Relaxed structures: amorphous Ti75Si25 oxide

A learned potential made each cell by melting and quenching, and DFT then relaxed it at 0 K.

A cell of the glass, with its volume free (O66Si8Ti25), relaxed in r2SCAN+rVV10:
99
Lattice="10.538 0 0 0 10.538 0 0 0 10.538" pbc="T T T"
Ti 2.954 2.27 0.088
Si 3.999 5.426 0.313
O 4.381 1.21 0.373
Si 7.529 3.335 0.44
O 6.751 9.977 0.403
O 9.126 3.57 0.459
O 2.48 6.022 0.529
O 1.506 0.005 0.596
Ti 9.01 7.645 0.551
O 6.972 4.824 0.723
O 9.496 9.315 0.655
O 10.281 6.404 0.811
Ti 8.545 0.421 0.86
Ti 0.15 2.961 1.099
Ti 5.131 10.468 1.41
O 7.168 2.09 1.473
O 3.684 9.453 1.5
O 1.952 2.271 1.635
O 4.774 5.79 1.7
O 9.82 1.438 1.834
Ti 1.241 6.163 1.789
O 7.66 7.598 1.855
O 1.308 8.067 2.232
Ti 1.956 9.704 2.164
O 0.806 4.36 2.313
Ti 6.857 5.642 2.339
O 8.273 10.086 2.889
O 5.133 0.939 3.02
O 3.658 3.786 2.974
O 5.828 9.135 2.962
O 6.196 4.037 3.115
Si 7.387 8.72 3.055
O 8.496 5.482 3.174
Ti 6.419 2.282 3.353
Ti 2.067 3.098 3.434
Ti 4.225 5.415 3.513
O 2.655 6.382 3.473
O 5.861 6.541 3.649
O 0.598 10.287 3.65
O 2.573 1.417 3.948
Ti 9.524 0.697 3.952
O 2.859 9.291 3.954
O 10.492 7.153 4.118
O 8.042 2.054 4.173
O 10.468 2.345 4.377
O 7.745 7.928 4.424
Ti 1.647 7.73 4.472
Ti 4.79 9.836 4.487
Ti 9.047 6.247 4.692
O 2.065 4.077 4.974
Ti 1.89 0.227 5.07
O 5.643 2.607 5.231
O 6.219 0.066 5.327
O 7.604 4.415 5.441
O 4.979 5.246 5.353
O 5.015 8.276 5.398
Ti 9.169 3.102 5.53
Ti 6.231 7.009 5.517
O 10.181 4.841 5.561
O 9.318 0.305 5.734
Si 6.027 4.088 5.797
O 3.644 10.52 5.905
O 1.766 6.471 5.961
O 1.35 8.898 5.979
Si 1.252 4.915 6.069
O 8.161 6.756 6.307
O 1.919 1.402 6.625
Ti 6.115 1.249 6.667
O 7.75 2.328 7.071
O 10.067 2.655 7.05
O 5.9 6.741 7.334
O 5.916 3.984 7.422
Si 3.208 0.655 7.451
O 1.538 4.215 7.505
Ti 8.986 0.294 7.635
Ti 1.641 7.855 7.565
O 4.655 1.369 7.678
O 10.516 6.721 7.757
O 6.956 0.126 7.935
O 3.285 7.212 7.942
Ti 8.797 6.614 7.993
O 8.767 9.116 7.979
Ti 1.016 2.544 8.079
Si 7.332 3.597 8.124
O 2.719 9.742 8.106
O 8.383 4.81 8.263
O 0.165 0.568 8.365
Si 4.819 7.17 8.449
O 2.545 1.459 8.9
O 5.425 8.616 8.969
O 0.939 8.434 9.2
Ti 7.066 9.309 9.184
Ti 1.358 10.147 9.376
O 6.981 2.908 9.524
O 7.976 7.471 9.574
O 8.661 0.774 9.717
O 4.832 6.143 9.688
O 0.941 2.925 9.957
O 3.799 3.858 10.511

A cell of the glass, with its volume free (O68Si9Ti25), relaxed in r2SCAN+rVV10:
102
Lattice="10.8201 0 0 0 10.8201 0 0 0 10.8201" pbc="T T T"
Si 6.631 5.305 0.089
O 5.321 8.324 0.076
Ti 6.838 2.127 0.223
O 2.989 7.555 0.483
O 6.421 3.81 0.692
O 9.467 10.509 0.726
O 6.029 0.567 0.785
Ti 9.908 1.525 0.798
O 3.3 2.087 0.838
O 1.218 5.282 0.78
O 9.776 7.823 0.951
O 1.047 0.701 1.058
O 7.417 6.081 1.297
O 3.652 9.935 1.285
O 10.659 3.069 1.618
Ti 4.352 8.026 1.724
O 1.277 9.142 1.744
Si 5.008 10.707 1.793
O 8.13 1.981 1.897
Si 10.792 8.236 2.092
Si 1.587 5.697 2.271
Si 3.481 2.2 2.437
O 5.719 9.389 2.44
O 3.138 6.121 2.513
O 0.598 6.91 2.786
O 5.464 6.885 2.829
Ti 0.914 10.785 2.809
O 4.575 1.037 2.891
O 4.139 3.623 2.861
O 1.996 1.872 3.07
Ti 7.549 6.319 3.1
O 10.303 1.084 3.163
Ti 0.398 2.937 3.313
O 10.232 9.242 3.254
O 1.135 4.648 3.441
Ti 4.534 5.279 3.466
Ti 8.403 1.65 3.608
O 9.164 5.977 3.712
O 3.747 8.504 3.749
O 8.065 10.756 3.862
O 7.465 8.057 3.991
O 6.541 5.028 4.119
Ti 5.576 8.688 4.29
O 1.712 10.275 4.343
O 9.47 3.126 4.397
Ti 8.81 9.207 4.538
O 6.944 2.333 4.841
Ti 10.816 6.374 4.804
O 5.664 10.337 4.946
O 3.762 1.985 5.112
O 3.882 5.311 5.121
O 1.614 7.182 5.143
Ti 2.461 8.782 5.074
Ti 5.417 1.264 5.312
O 0.944 2.683 5.307
O 9.895 7.788 5.508
Ti 7.043 4.163 5.739
O 5.526 7.714 5.832
Ti 10.184 3.381 6.124
O 10.718 5.145 6.122
O 8.82 9.833 6.232
Ti 2.423 2.236 6.276
O 5.489 3.828 6.532
O 3.461 9.37 6.476
Si 4.105 4.717 6.624
O 7.137 5.957 6.848
O 8.484 3.971 6.887
O 0.953 9.123 7.042
O 5.274 1.119 7.082
O 2.897 3.816 7.127
Si 5.858 6.901 7.16
Ti 9.949 8.795 7.24
O 2.155 0.842 7.309
O 10.271 2.053 7.356
O 4.517 5.993 7.57
Ti 2.406 9.893 7.835
O 7.75 0.996 7.919
Ti 8.778 5.555 8.239
O 9.306 7.326 8.156
Si 6.208 0.907 8.385
O 5.901 7.755 8.527
Ti 9.423 1.146 8.656
O 9.747 10.12 8.671
O 10.311 4.883 8.96
O 5.812 10.286 9.024
O 3.193 8.608 9.078
O 2.412 5.982 9.205
O 5.948 2.095 9.445
O 1.902 3.259 9.64
O 7.595 5.35 9.581
O 2.533 0.066 9.67
Ti 3.862 6.927 9.679
Si 6.244 8.883 9.679
Ti 1.148 4.842 9.818
O 0.004 1.598 9.961
O 7.779 8.82 10.071
O 0.648 8.885 10.054
O 8.522 1.923 10.255
Ti 9.534 9.142 10.442
Ti 1.934 1.605 10.465
O 5.13 5.81 10.499
Ti 2.208 9.284 10.727

A cell of the glass, with its volume free (O66Si8Ti25), relaxed in r2SCAN+rVV10:
99
Lattice="10.8263 0 0 0 10.8263 0 0 0 10.8263" pbc="T T T"
O 6.554 9.52 0.011
O 3.831 10.376 0.045
O 0.876 7.198 0.11
Ti 1.985 8.695 0.061
O 8.175 3.407 0.161
O 5.936 1.404 0.289
Ti 2.022 3.39 0.34
O 2.359 1.555 0.403
Ti 9.819 4.162 0.415
O 9.51 6.123 0.407
O 9.525 0.128 0.491
O 0.149 2.637 0.506
Ti 8.373 9.615 0.792
O 1.241 10.014 0.945
Ti 0.353 0.782 0.989
O 1.033 4.785 1.144
O 7.119 6.946 1.147
Ti 5.401 10.688 1.062
Si 5.533 7.185 1.177
O 3.562 3.656 1.312
O 2.657 7.781 1.602
Ti 1.238 6.433 1.847
O 9.211 8.425 1.847
O 4.776 6.022 2.064
Ti 8.732 6.649 2.095
O 5.07 8.434 2.129
O 9.076 4.519 2.236
O 7.219 10.469 2.159
O 6.462 3.725 2.392
Ti 4.725 4.213 2.527
O 8.418 1.942 2.607
O 4.64 0.298 2.695
O 0.325 0.854 2.747
Si 8.006 3.485 2.87
O 10.671 6.531 3.052
Ti 3.73 7.493 3.209
Si 7.849 0.589 3.314
O 2.344 6.15 3.371
O 7.91 6.314 3.723
O 9.081 10.63 4.007
Si 10.674 0.159 4.146
O 4.22 3.994 4.238
O 3.361 9.014 4.181
O 6.634 1.077 4.335
Ti 4.729 10.449 4.37
O 8.07 3.646 4.506
O 0.751 9.709 4.533
O 1.048 4.061 4.672
Ti 0.649 5.828 4.652
O 4.705 6.682 4.832
O 5.943 9.252 5.087
O 10.81 1.38 5.193
Ti 8.07 5.547 5.338
O 9.893 5.639 5.641
O 3.919 0.48 5.704
Ti 6.986 2.394 5.653
Ti 4.604 5.015 5.735
O 1.424 7.166 5.654
Ti 1.98 8.858 5.661
O 6.301 4.462 5.92
Ti 0.691 2.809 6.007
Ti 5.67 7.863 6.184
O 7.252 6.911 6.268
O 8.243 1.409 6.416
O 5.6 2.17 6.721
O 3.709 8.282 6.723
O 2.054 1.988 6.77
Ti 3.836 1.784 7.067
O 3.596 3.99 7.064
O 1.37 9.676 7.13
O 1.062 4.582 7.226
O 8.283 4.564 7.289
O 10.175 2.774 7.393
O 5.076 6.123 7.38
Si 9.198 1.498 7.726
Ti 10.057 4.905 7.795
O 10.079 0.173 7.986
Ti 6.644 5.167 7.998
Si 2.449 4.63 8.085
O 5.833 8.476 8.1
O 10.103 6.696 8.242
Ti 3.909 7.562 8.392
Si 0.583 10.193 8.42
O 2.742 6.144 8.517
O 3.91 1.259 8.817
O 8.154 1.663 8.95
O 6.119 3.802 9.079
O 7.32 6.35 9.136
O 1.546 0.327 9.305
O 2.926 8.694 9.316
O 2.36 3.737 9.439
O 10.231 4.411 9.482
O 0.282 8.985 9.455
Ti 6.726 8.025 9.607
Ti 10.09 7.408 9.852
Si 2.988 0.652 10.009
Ti 6.98 2.506 10.035
O 8.58 8.52 9.983
O 5.1 7.277 10.423

A cell of the glass, with its volume free (O66Si8Ti25), relaxed in r2SCAN+rVV10:
99
Lattice="10.5629 0 0 0 10.5629 0 0 0 10.5629" pbc="T T T"
Si 3.829 5.095 0.062
O 5.436 4.842 0.153
O 1.019 7.239 0.343
O 1.288 2.471 0.476
Ti 10.454 3.719 0.824
Ti 6.711 0.489 1.021
Ti 7.817 8.336 1.033
O 0.028 0.335 1.127
O 6.885 2.469 1.099
O 2.939 0.635 1.193
O 3.436 8.384 1.18
O 3.112 5.132 1.541
O 4.669 2.972 1.806
O 10.462 5.2 1.794
Ti 0.32 6.916 1.905
O 8.13 10.189 1.865
Ti 1.592 1.457 2.045
O 9.575 8.228 1.978
O 6.626 7.467 2.12
O 5.537 0.27 2.368
O 10.212 2.586 2.509
Ti 9.935 10.011 2.626
Ti 6.513 3.229 2.82
Si 3.27 8.169 2.776
Ti 3.658 3.988 2.894
O 2.281 2.861 3.047
O 1.708 7.637 2.999
O 5.539 4.971 3.067
Si 5.875 6.568 3.245
O 1.167 0.133 3.276
O 4.387 7.197 3.449
O 8.148 4.301 3.531
O 7.455 1.993 3.616
O 3.403 9.554 3.644
O 9.332 0.525 3.948
Ti 4.646 0.478 3.958
Ti 9.224 2.478 4.035
O 9.593 6.565 3.972
O 5.088 2.531 4.196
Si 8.337 5.662 4.457
O 6.949 6.543 4.483
O 10.561 9.099 4.536
O 1.337 5.592 4.551
Ti 0.552 7.281 4.897
Ti 1.874 10.006 4.938
O 3.02 1.068 4.958
O 3.467 4.173 5.178
O 5.581 10.225 5.156
O 0.047 3.176 5.357
Si 4.78 3.302 5.627
O 2.159 8.179 5.602
O 7.965 9.122 5.553
Ti 1.539 4.289 5.693
Ti 9.345 10.209 5.698
O 8.866 1.573 5.899
O 8.592 5.086 5.971
O 0.765 0.5 6.149
O 6.07 4.116 6.121
O 10.35 7.403 6.504
Ti 6.345 9.1 6.463
O 4.917 7.919 6.714
O 4.447 2.268 6.822
O 3.066 10.067 6.798
Ti 2.903 1.355 6.892
Ti 10.334 1.926 6.993
O 1.702 2.795 7.219
Ti 7.53 4.289 7.195
O 1.165 5.284 7.178
Ti 3.271 8.372 7.26
O 6.452 10.349 7.716
O 9.343 10.437 7.654
Si 0.486 6.639 7.762
O 8.889 3.07 7.944
O 7.679 8.141 8.08
O 7.305 5.615 8.322
O 1.734 7.578 8.256
O 9.799 6.444 8.747
O 2.936 1.237 8.836
Ti 7.902 9.916 8.801
O 0.268 1.604 8.856
Si 8.227 6.828 8.887
O 6.681 3.08 9.026
O 3.797 9.026 9.087
Ti 1.729 2.993 9.278
Si 8.21 2.616 9.391
O 0.773 4.374 9.737
O 3.449 6.359 9.743
O 8.196 1.048 9.813
O 3.503 3.643 9.849
O 1.602 9.729 9.924
Ti 0.005 10.505 9.867
O 9.305 9.209 9.97
Ti 3.561 0.106 10.082
Ti 2.545 7.913 10.146
O 5.169 1.061 10.314
Ti 5.432 3.003 10.458
O 8.901 3.515 10.535
O 7.984 6.937 10.476
O 6.745 9.474 10.488

A cell of the glass, with its volume free (O68Si9Ti25), relaxed in r2SCAN+rVV10:
102
Lattice="10.7966 0 0 0 10.7966 0 0 0 10.7966" pbc="T T T"
O 8.379 0.716 0.03
O 4.166 8.219 0.075
O 2.377 10.323 0.299
Ti 4.728 2.213 0.53
O 3.403 5.731 0.795
Ti 1.577 5.674 0.981
O 7.573 7.108 0.969
O 1.373 7.528 0.96
O 6.377 2.089 1.327
Ti 2.57 8.787 1.279
O 6.427 9.97 1.289
O 0.594 1.282 1.489
O 3.19 2.493 1.474
Ti 7.684 3.672 1.591
Ti 7.828 0.707 1.696
O 0.757 4.072 1.708
O 8.992 5.169 2.031
O 8.672 2.379 2.241
Si 8.514 6.748 2.213
O 9.826 7.667 2.17
Ti 1.71 2.732 2.426
O 9.22 10.563 2.547
O 1.085 9.526 2.617
O 4.232 10.654 2.596
O 3.432 8.16 2.695
Si 5.738 9.984 2.749
O 6.445 4.251 2.866
Ti 0.067 0.223 2.958
O 0.836 6.01 3.152
Ti 0.385 7.906 3.345
O 6.688 0.323 3.493
Ti 10.29 4.383 3.538
O 7.766 7.029 3.618
O 1.974 1.04 3.733
O 2.69 3.882 3.722
O 5.673 8.697 3.737
O 0.172 2.66 3.783
Si 3.466 0.385 3.945
O 4.309 1.712 4.371
O 8.725 4.304 4.36
O 3.865 6.191 4.365
Ti 3.855 8.177 4.478
Ti 6.844 4.134 4.596
Ti 2.097 5.889 4.74
O 1.899 7.693 4.738
O 10.157 8.39 4.717
Si 3.603 3.1 4.839
O 10.656 0.143 4.893
O 3.405 9.948 4.964
Ti 6.962 7.609 5.13
O 0.386 4.925 5.274
Ti 6.981 0.53 5.351
O 7.162 2.445 5.421
O 4.819 3.982 5.395
O 7.653 9.425 5.381
Ti 0.835 1.605 5.516
O 6.525 5.713 5.451
Ti 9.469 9.659 5.844
O 2.417 2.727 5.904
O 5.128 7.662 5.948
Ti 4.652 5.8 6.213
O 8.577 0.677 6.301
O 10.382 2.759 6.318
O 5.601 0.305 6.437
O 8.287 7.212 6.501
O 2.704 5.836 6.577
Si 10.73 4.398 6.777
Ti 8.514 2.506 6.946
O 8.984 4.471 6.907
O 1.28 0.956 7.155
O 10.512 6.011 7.547
Si 8.84 6.052 7.456
O 10.073 9.309 7.459
O 1.182 4.056 7.823
O 5.236 5.151 7.778
O 3.97 1.773 7.94
Ti 2.212 2.303 7.937
Si 5.065 0.576 7.95
O 7.081 3.145 8.044
O 9.167 1.882 8.546
Ti 1.648 6.17 8.473
O 4.443 9.983 8.553
O 7.86 5.872 8.75
O 1.08 7.886 8.751
O 6.382 0.802 8.909
Si 10.532 8.79 8.939
Ti 6.231 4.501 9.117
O 3.336 6.445 9.092
O 1.731 1.931 9.647
Ti 7.723 1.935 9.59
O 9.317 7.907 9.567
O 6.663 8.779 9.557
O 10.786 10.121 9.826
O 5.046 3.442 10.013
Ti 7.612 7.36 9.988
O 1.092 5.458 10.099
O 5.757 6.138 10.198
Ti 5.215 9.717 10.171
Si 4.217 6.587 10.445
O 7.688 3.656 10.512
Ti 1.048 0.563 10.6
O 4.621 0.582 10.731

A cell of the glass, with its volume free (O66Si8Ti25), relaxed in r2SCAN+rVV10:
99
Lattice="10.8434 0 0 0 10.8434 0 0 0 10.8434" pbc="T T T"
O 4.659 0.77 0.296
O 8.793 6.078 0.301
Ti 1.414 2.235 0.411
O 8.1 9.938 0.402
Ti 6.42 0.443 0.601
O 0.346 3.728 0.649
O 1.986 0.303 0.946
O 10.56 9.15 0.889
O 4.121 6.005 1.293
O 7.128 1.943 1.378
Ti 2.799 7.251 1.414
Si 9.11 9.379 1.592
O 3.355 8.955 1.667
Ti 3.981 10.69 1.741
O 2.64 2.599 1.765
O 5.781 10.233 1.921
Si 10.477 3.593 2.103
Ti 8.39 6.196 2.063
O 10.732 1.952 2.239
O 8.907 3.998 2.176
O 8.397 8.053 2.172
O 6.748 5.368 2.281
Ti 7.032 3.327 2.501
O 5.16 3.469 2.596
O 9.306 10.618 2.624
Ti 4.887 5.411 2.8
O 1.688 6.679 2.752
O 0.49 4.381 3.228
Si 10.388 0.771 3.306
O 3.984 0.779 3.433
Ti 3.354 2.711 3.364
O 3.157 4.672 3.55
O 4.635 7.084 3.62
Si 1.67 5.373 3.718
O 9.28 6.111 3.674
O 0.842 10.798 3.817
O 7.189 2.675 4.24
O 10.37 8.35 4.339
O 9.753 1.542 4.586
O 1.94 2.455 4.574
O 7.598 10.687 4.727
O 5.77 4.948 4.788
Ti 4.229 8.18 4.947
O 2.503 8.527 4.947
Ti 0.87 9.335 4.912
O 7.134 7.652 5.042
O 4.506 2.602 5.063
Ti 9.09 7.189 5.074
O 5.24 9.722 5.183
Ti 4.648 0.675 5.301
O 1.58 5.721 5.312
Ti 8.188 1.387 5.434
Ti 6.012 3.338 5.698
Ti 7.194 9.363 5.89
O 8.143 5.536 5.976
Ti 6.317 6.178 6.098
O 3.148 0.457 6.203
Ti 1.968 1.906 6.286
O 6.133 1.377 6.427
O 8.817 8.827 6.445
O 10.421 4.271 6.548
O 4.817 7.305 6.455
O 10.204 6.876 6.597
O 0.42 9.683 6.636
O 7.927 3.094 6.675
Si 8.865 4.428 6.944
Ti 0.752 5.659 6.923
O 8.562 0.635 7.106
O 5.745 4.525 7.215
O 0.464 1.612 7.278
O 2.923 3.084 7.252
Ti 10.297 8.529 7.673
O 6.484 9.378 7.678
O 6.762 6.707 7.859
O 1.093 7.427 8.093
Ti 7.228 1.6 8.283
Ti 10.057 1.005 8.437
O 1.531 4.928 8.413
Ti 5.517 7.962 8.374
O 8.805 4.954 8.474
Si 2.664 3.826 8.681
O 3.737 7.895 8.817
Si 5.567 4.274 8.866
O 9.732 10.021 8.87
O 5.995 2.724 8.995
O 8.896 7.813 8.982
O 8.804 2.15 9.051
O 4.016 4.566 9.166
Si 2.174 7.936 9.221
O 1.731 9.496 9.419
O 6.896 0.236 9.481
Ti 7.975 6.164 9.523
Ti 7.857 9.339 9.453
O 2.289 2.712 9.783
O 6.432 5.184 9.866
O 6.522 8.136 9.934
O 0.161 1.043 10.177
O 1.97 7.19 10.649
Ti 0.812 10.27 10.763
